Relaxed structures: Ag(111) on YF3(111) (β-YF3 structure)

The metal film is strained to fit the substrate, and the learned potential PET-MAD placed it. DFT then relaxed the substrate's upper half and the film's two nearest planes, with the rest of the film rigid.

The substrate's slab alone (72 F and 24 Y atoms), relaxed in r2SCAN+rVV10:
96
Lattice="7.7072 0 0 -2.8039 15.4464 0 0 0 29.6375" pbc="T T F"
F -0.987 6.795 5.5
F 1.465 14.518 5.5
F 1.054 1.328 5.818
F 3.506 9.052 5.818
F 6.737 3.662 6.091
F 4.523 5.338 6.112
F 1.482 11.386 6.091
F -0.733 13.062 6.112
Y 4.762 7.451 6.529
Y -0.494 15.174 6.529
F 4.141 1.261 6.56
F -1.115 8.984 6.56
F 2.615 3.462 6.693
F 5.067 11.185 6.693
Y 0.454 7.324 7.004
Y 2.905 15.047 7.004
Y 4.776 3.373 7.166
Y -0.479 11.096 7.166
F 6.476 1.601 7.388
F 2.681 6.955 7.369
F 1.22 9.325 7.388
F -2.574 14.678 7.369
Y 0.62 2.959 7.475
Y 3.072 10.682 7.475
F 0.86 5.274 7.773
F 3.312 12.997 7.773
F 6.22 6.739 8.098
F 0.965 14.463 8.098
F 2.011 1.221 8.188
F 4.463 8.944 8.188
F 6.459 3.982 8.595
F 1.204 11.705 8.595
F 4.11 4.926 8.676
F -1.146 12.649 8.676
F 4.42 2.166 9.217
F 0.817 7.484 9.17
F -0.836 9.89 9.217
F 3.269 15.207 9.17
F 1.962 3.548 9.325
F 4.414 11.271 9.325
Y 2.243 5.787 9.659
Y 4.695 13.51 9.659
F 0.08 1.859 9.786
F 2.531 9.582 9.786
F 4.093 7.111 9.885
F -1.162 14.835 9.885
Y 5.788 5.578 10.058
Y 0.533 13.301 10.058
Y 2.265 1.579 10.376
Y 4.717 9.302 10.376
F 3.97 0.038 10.596
F 0.277 5.317 10.629
F -1.285 7.761 10.596
F 2.729 13.04 10.629
Y 5.826 1.395 10.816
Y 0.571 9.118 10.816
F 6.123 3.598 11.156
F 0.867 11.321 11.156
F 3.645 4.946 11.255
F 1.982 7.387 11.299
F -1.61 12.669 11.255
F 4.434 15.11 11.299
F 3.944 2.236 11.784
F -1.312 9.959 11.784
F 1.581 3.168 11.873
F 4.033 10.892 11.873
F 6.063 5.908 12.283
F 0.807 13.631 12.283
F 1.838 0.418 12.361
F 4.289 8.141 12.361
F 7.194 1.879 12.712
F 1.938 9.603 12.712
Y -0.274 4.183 13.036
Y 2.178 11.906 13.036
F 5.379 0.195 13.118
F 1.572 5.537 13.074
F 0.124 7.918 13.118
F 4.024 13.261 13.074
Y 3.271 3.765 13.304
Y -1.984 11.488 13.304
Y 2.351 7.541 13.453
Y 4.803 15.264 13.453
F 5.433 3.678 13.788
F 0.177 11.401 13.788
F 3.916 5.882 13.887
Y 5.746 7.421 13.922
F -1.339 13.605 13.887
Y 0.491 15.145 13.922
F 3.53 1.807 14.356
F 1.322 3.485 14.4
F -1.725 9.53 14.356
F 3.774 11.208 14.4
F -0.717 5.815 14.663
F 1.735 13.538 14.663
F 1.339 0.343 14.961
F 3.79 8.066 14.961

The strained film alone (64 Ag atoms), relaxed in r2SCAN+rVV10:
64
Lattice="7.7072 0 0 -2.8039 15.4464 0 0 0 29.6375" pbc="T T F"
Ag 5.264 0.416 17.381
Ag 0.272 1.381 17.381
Ag 2.987 2.346 17.381
Ag 5.702 3.312 17.381
Ag 0.709 4.277 17.381
Ag 3.424 5.243 17.381
Ag 6.139 6.208 17.381
Ag 1.147 7.173 17.381
Ag 3.862 8.139 17.381
Ag -1.13 9.104 17.381
Ag 1.585 10.07 17.381
Ag 4.3 11.035 17.381
Ag -0.693 12 17.381
Ag 2.022 12.966 17.381
Ag 4.737 13.931 17.381
Ag -0.255 14.897 17.381
Ag 6.92 0.048 19.688
Ag 1.928 1.013 19.688
Ag 4.643 1.979 19.688
Ag -0.349 2.944 19.688
Ag 2.366 3.91 19.688
Ag 5.08 4.875 19.688
Ag 0.088 5.84 19.688
Ag 2.803 6.806 19.688
Ag 5.518 7.771 19.688
Ag 0.526 8.737 19.688
Ag 3.241 9.702 19.688
Ag -1.751 10.667 19.688
Ag 0.964 11.633 19.688
Ag 3.679 12.598 19.688
Ag -1.314 13.564 19.688
Ag 1.401 14.529 19.688
Ag 3.594 0.649 21.979
Ag 6.309 1.614 21.979
Ag 1.317 2.579 21.979
Ag 4.032 3.545 21.979
Ag 6.747 4.51 21.979
Ag 1.755 5.476 21.979
Ag 4.47 6.441 21.979
Ag -0.523 7.407 21.979
Ag 2.192 8.372 21.979
Ag 4.907 9.337 21.979
Ag -0.085 10.303 21.979
Ag 2.63 11.268 21.979
Ag 5.345 12.233 21.979
Ag 0.353 13.199 21.979
Ag 3.068 14.164 21.979
Ag -1.925 15.13 21.979
Ag 5.258 0.327 24.332
Ag 0.266 1.292 24.332
Ag 2.981 2.258 24.332
Ag 5.696 3.223 24.332
Ag 0.704 4.188 24.332
Ag 3.419 5.154 24.332
Ag 6.134 6.119 24.332
Ag 1.141 7.085 24.332
Ag 3.856 8.05 24.332
Ag -1.136 9.015 24.332
Ag 1.579 9.981 24.332
Ag 4.294 10.946 24.332
Ag -0.698 11.912 24.332
Ag 2.017 12.877 24.332
Ag 4.732 13.843 24.332
Ag -0.26 14.808 24.332
